Relaxed structures from a DFT study of these cases:
- the reaction pyridine → C5H4N* + H* (by C-H scission) on bare Mo(110)
- pyridine adsorbed on bare Mo(110)

They can include metastable forms and reference structures, such as a clean host or a free molecule. Learned potentials proposed many of the starting structures, and made any amorphous part.

A slab (C5H5Mo64N), relaxed in r2SCAN+rVV10 with the first 32 atoms held:
75
Lattice="10.8912 0 0 -3.6304 10.2683 0 0 0 25" pbc="T T F"
Mo 0.908 1.284 6
Mo 3.63 1.284 6
Mo 6.353 1.284 6
Mo 9.076 1.284 6
Mo 0 3.851 6
Mo 2.723 3.851 6
Mo 5.446 3.851 6
Mo 8.168 3.851 6
Mo -0.908 6.418 6
Mo 1.815 6.418 6
Mo 4.538 6.418 6
Mo 7.261 6.418 6
Mo -1.815 8.985 6
Mo 0.908 8.985 6
Mo 3.63 8.985 6
Mo 6.353 8.985 6
Mo 0 0 8.223
Mo 2.723 0 8.223
Mo 5.446 0 8.223
Mo 8.168 0 8.223
Mo -0.908 2.567 8.223
Mo 1.815 2.567 8.223
Mo 4.538 2.567 8.223
Mo 7.261 2.567 8.223
Mo -1.815 5.134 8.223
Mo 0.908 5.134 8.223
Mo 3.63 5.134 8.223
Mo 6.353 5.134 8.223
Mo -2.723 7.701 8.223
Mo 0 7.701 8.223
Mo 2.723 7.701 8.223
Mo 5.446 7.701 8.223
Mo 6.355 1.279 10.446
Mo 2.716 3.836 10.436
Mo -0.902 6.415 10.445
Mo 4.542 6.406 10.445
Mo 7.259 6.434 10.447
Mo 0.906 8.985 10.444
Mo 6.365 8.992 10.438
Mo 0.909 1.28 10.465
Mo 3.638 1.281 10.465
Mo 9.077 1.283 10.45
Mo 0.002 3.848 10.451
Mo 5.428 3.853 10.456
Mo 8.155 3.859 10.458
Mo 1.826 6.406 10.463
Mo -1.807 8.98 10.464
Mo 3.64 8.979 10.458
Mo 8.171 0.012 12.58
Mo 7.283 2.539 12.575
Mo -0.897 2.561 12.596
Mo 1.807 2.559 12.575
Mo 4.558 2.561 12.586
Mo -1.782 5.116 12.572
Mo 0.896 5.132 12.58
Mo -2.7 7.685 12.584
Mo 0.005 7.7 12.593
Mo 2.675 7.746 12.591
Mo -0.895 10.264 12.595
Mo 1.823 10.259 12.591
Mo 7.256 10.267 12.573
Mo 3.628 5.119 12.691
Mo 6.404 5.107 12.721
Mo 5.449 7.689 12.672
C 3.909 6.875 14.529
N 3.728 5.495 14.734
C 4.863 4.714 14.788
C 6.334 6.705 14.82
H 2.99 7.447 14.786
C 5.165 7.528 14.85
C 6.195 5.26 14.903
H 4.697 3.694 15.134
H 7.271 7.13 15.178
H 5.176 8.496 15.333
H 6.951 4.685 15.424

A slab (C5H5Mo64N), relaxed in r2SCAN+rVV10 with the first 32 atoms held:
75
Lattice="10.8912 0 0 -3.6304 10.2683 0 0 0 25" pbc="T T F"
Mo 0.908 1.284 6
Mo 3.63 1.284 6
Mo 6.353 1.284 6
Mo 9.076 1.284 6
Mo 0 3.851 6
Mo 2.723 3.851 6
Mo 5.446 3.851 6
Mo 8.168 3.851 6
Mo -0.908 6.418 6
Mo 1.815 6.418 6
Mo 4.538 6.418 6
Mo 7.261 6.418 6
Mo -1.815 8.985 6
Mo 0.908 8.985 6
Mo 3.63 8.985 6
Mo 6.353 8.985 6
Mo 0 0 8.223
Mo 2.723 0 8.223
Mo 5.446 0 8.223
Mo 8.168 0 8.223
Mo -0.908 2.567 8.223
Mo 1.815 2.567 8.223
Mo 4.538 2.567 8.223
Mo 7.261 2.567 8.223
Mo -1.815 5.134 8.223
Mo 0.908 5.134 8.223
Mo 3.63 5.134 8.223
Mo 6.353 5.134 8.223
Mo -2.723 7.701 8.223
Mo 0 7.701 8.223
Mo 2.723 7.701 8.223
Mo 5.446 7.701 8.223
Mo 6.356 1.281 10.448
Mo 9.079 1.281 10.448
Mo 0.003 3.848 10.448
Mo 2.716 3.838 10.438
Mo -0.904 6.416 10.448
Mo 4.549 6.41 10.445
Mo 0.906 8.986 10.444
Mo 6.362 8.995 10.437
Mo 0.911 1.281 10.464
Mo 3.637 1.282 10.464
Mo 5.434 3.853 10.457
Mo 8.154 3.861 10.458
Mo 1.824 6.411 10.459
Mo 7.255 6.427 10.456
Mo -1.812 8.979 10.465
Mo 3.639 8.979 10.458
Mo -0.002 0.006 12.577
Mo 8.171 0.006 12.58
Mo 4.549 2.544 12.585
Mo 7.28 2.535 12.567
Mo -0.9 2.561 12.592
Mo 1.809 2.567 12.576
Mo -1.779 5.127 12.568
Mo 0.901 5.128 12.58
Mo -2.697 7.7 12.583
Mo 0.012 7.699 12.591
Mo 2.668 7.738 12.6
Mo -0.899 10.262 12.595
Mo 1.821 10.258 12.592
Mo 3.63 5.122 12.662
Mo 5.46 7.702 12.66
Mo 6.396 5.105 12.753
C 3.854 6.886 14.581
C 4.905 4.679 14.78
N 6.19 5.244 14.781
C 6.286 6.643 14.792
C 3.717 5.46 14.851
H 2.98 7.5 14.866
C 5.151 7.497 14.851
H 4.887 3.647 15.127
H 7.25 7.009 15.139
H 5.219 8.457 15.347
H 2.84 5.07 15.352

A slab (C5H5Mo64N), relaxed in r2SCAN+rVV10 with the first 32 atoms held:
75
Lattice="10.8912 0 0 -3.6304 10.2683 0 0 0 25" pbc="T T F"
Mo 0.908 1.284 6
Mo 3.63 1.284 6
Mo 6.353 1.284 6
Mo 9.076 1.284 6
Mo 0 3.851 6
Mo 2.723 3.851 6
Mo 5.446 3.851 6
Mo 8.168 3.851 6
Mo -0.908 6.418 6
Mo 1.815 6.418 6
Mo 4.538 6.418 6
Mo 7.261 6.418 6
Mo -1.815 8.985 6
Mo 0.908 8.985 6
Mo 3.63 8.985 6
Mo 6.353 8.985 6
Mo 0 0 8.223
Mo 2.723 0 8.223
Mo 5.446 0 8.223
Mo 8.168 0 8.223
Mo -0.908 2.567 8.223
Mo 1.815 2.567 8.223
Mo 4.538 2.567 8.223
Mo 7.261 2.567 8.223
Mo -1.815 5.134 8.223
Mo 0.908 5.134 8.223
Mo 3.63 5.134 8.223
Mo 6.353 5.134 8.223
Mo -2.723 7.701 8.223
Mo 0 7.701 8.223
Mo 2.723 7.701 8.223
Mo 5.446 7.701 8.223
Mo 9.084 1.277 10.442
Mo 5.442 3.832 10.423
Mo 8.172 3.838 10.441
Mo -0.005 3.857 10.446
Mo 1.818 6.42 10.439
Mo 3.624 8.989 10.426
Mo 0.907 1.289 10.458
Mo 3.629 1.28 10.464
Mo 6.355 1.285 10.456
Mo 2.725 3.852 10.459
Mo -0.925 6.43 10.47
Mo 4.541 6.409 10.46
Mo 7.256 6.411 10.46
Mo -1.812 8.988 10.454
Mo 0.911 8.98 10.456
Mo 6.372 8.968 10.475
Mo 0.014 0.033 12.594
Mo 2.74 0.02 12.573
Mo 5.462 0.005 12.587
Mo 8.182 0.014 12.582
Mo -0.91 2.578 12.58
Mo 1.824 2.563 12.597
Mo 4.536 2.579 12.573
Mo 7.271 2.555 12.57
Mo 0.939 5.147 12.563
Mo 3.629 5.143 12.583
Mo 6.367 5.093 12.63
Mo 0.043 7.717 12.576
Mo 2.735 7.709 12.588
Mo 5.367 7.811 12.632
Mo -1.796 5.104 12.667
Mo -2.65 7.759 12.787
N 6.51 7.376 14.317
C 6.4 5.982 14.663
C 7.656 5.291 14.767
C -2.047 6.132 14.754
C 7.518 8.18 14.874
H -1.095 5.662 15.014
C -2.128 7.545 15.053
H 7.7 4.344 15.293
H 5.592 5.745 15.349
H 7.261 9.165 15.253
H -1.291 8.053 15.517

A slab (C5H5Mo64N), relaxed in r2SCAN+rVV10 with the first 32 atoms held:
75
Lattice="10.8912 0 0 -3.6304 10.2683 0 0 0 25" pbc="T T F"
Mo 0.908 1.284 6
Mo 3.63 1.284 6
Mo 6.353 1.284 6
Mo 9.076 1.284 6
Mo 0 3.851 6
Mo 2.723 3.851 6
Mo 5.446 3.851 6
Mo 8.168 3.851 6
Mo -0.908 6.418 6
Mo 1.815 6.418 6
Mo 4.538 6.418 6
Mo 7.261 6.418 6
Mo -1.815 8.985 6
Mo 0.908 8.985 6
Mo 3.63 8.985 6
Mo 6.353 8.985 6
Mo 0 0 8.223
Mo 2.723 0 8.223
Mo 5.446 0 8.223
Mo 8.168 0 8.223
Mo -0.908 2.567 8.223
Mo 1.815 2.567 8.223
Mo 4.538 2.567 8.223
Mo 7.261 2.567 8.223
Mo -1.815 5.134 8.223
Mo 0.908 5.134 8.223
Mo 3.63 5.134 8.223
Mo 6.353 5.134 8.223
Mo -2.723 7.701 8.223
Mo 0 7.701 8.223
Mo 2.723 7.701 8.223
Mo 5.446 7.701 8.223
Mo 0.914 1.298 10.436
Mo 8.167 3.854 10.447
Mo -0.91 6.418 10.442
Mo 4.524 6.405 10.432
Mo 0.902 8.986 10.447
Mo 3.626 8.983 10.443
Mo 6.347 8.985 10.441
Mo 3.631 1.284 10.453
Mo 6.37 1.273 10.462
Mo 9.082 1.286 10.451
Mo -0.008 3.851 10.463
Mo 2.72 3.851 10.464
Mo 5.446 3.851 10.455
Mo 1.812 6.425 10.462
Mo 7.256 6.425 10.468
Mo -1.826 8.987 10.468
Mo -0.009 0.03 12.625
Mo 2.741 0.012 12.581
Mo 1.824 2.571 12.573
Mo 4.53 2.576 12.595
Mo 7.259 2.587 12.579
Mo 9.971 2.585 12.585
Mo 0.898 5.142 12.591
Mo 3.626 5.122 12.573
Mo 6.358 5.122 12.584
Mo 9.065 5.151 12.598
Mo -0.018 7.709 12.596
Mo 2.704 7.708 12.582
Mo 5.399 7.699 12.602
Mo 1.802 10.264 12.579
Mo -2.634 7.659 12.682
Mo 8.136 0.02 12.766
N 7.177 8.48 14.355
C 5.957 7.838 14.716
C 7.345 9.828 14.758
C 9.818 0.382 14.886
C 4.783 8.632 14.872
C 4.866 10.07 14.942
H 6.056 6.882 15.219
H -2.606 10.091 15.226
H 9.95 1.385 15.285
H 3.896 8.152 15.277
H 7.704 0.35 15.44

A slab (C5H5Mo64N), relaxed in r2SCAN+rVV10 with the first 32 atoms held:
75
Lattice="10.8912 0 0 -3.6304 10.2683 0 0 0 25" pbc="T T F"
Mo 0.908 1.284 6
Mo 3.63 1.284 6
Mo 6.353 1.284 6
Mo 9.076 1.284 6
Mo 0 3.851 6
Mo 2.723 3.851 6
Mo 5.446 3.851 6
Mo 8.168 3.851 6
Mo -0.908 6.418 6
Mo 1.815 6.418 6
Mo 4.538 6.418 6
Mo 7.261 6.418 6
Mo -1.815 8.985 6
Mo 0.908 8.985 6
Mo 3.63 8.985 6
Mo 6.353 8.985 6
Mo 0 0 8.223
Mo 2.723 0 8.223
Mo 5.446 0 8.223
Mo 8.168 0 8.223
Mo -0.908 2.567 8.223
Mo 1.815 2.567 8.223
Mo 4.538 2.567 8.223
Mo 7.261 2.567 8.223
Mo -1.815 5.134 8.223
Mo 0.908 5.134 8.223
Mo 3.63 5.134 8.223
Mo 6.353 5.134 8.223
Mo -2.723 7.701 8.223
Mo 0 7.701 8.223
Mo 2.723 7.701 8.223
Mo 5.446 7.701 8.223
Mo 6.355 1.279 10.447
Mo 2.716 3.835 10.436
Mo 5.44 3.848 10.449
Mo -0.902 6.416 10.447
Mo 4.543 6.416 10.44
Mo 7.264 6.421 10.445
Mo 0.91 8.983 10.441
Mo 6.367 8.997 10.432
Mo 0.91 1.283 10.465
Mo 3.638 1.282 10.462
Mo 9.075 1.283 10.454
Mo -0.001 3.851 10.453
Mo 8.152 3.861 10.462
Mo 1.826 6.415 10.468
Mo -1.811 8.978 10.462
Mo 3.636 8.977 10.467
Mo 0.003 0.011 12.572
Mo 8.166 0.014 12.584
Mo 4.551 2.549 12.584
Mo 7.264 2.547 12.579
Mo -0.9 2.561 12.596
Mo 1.808 2.564 12.572
Mo -1.799 5.137 12.579
Mo 0.89 5.124 12.582
Mo 3.642 5.102 12.621
Mo -2.703 7.694 12.583
Mo 0.019 7.694 12.597
Mo 5.488 7.704 12.606
Mo -0.896 10.26 12.59
Mo 1.827 10.251 12.598
Mo 2.635 7.749 12.682
Mo 6.385 5.113 12.766
N 3.73 6.939 14.352
C 4.95 7.577 14.719
C 3.557 5.589 14.751
C 4.71 4.763 14.887
C 6.034 5.338 14.943
C 6.124 6.777 14.865
H 2.616 5.334 15.224
H 4.854 8.529 15.229
H 4.574 3.762 15.287
H 7.014 7.252 15.27
H 6.823 4.789 15.444
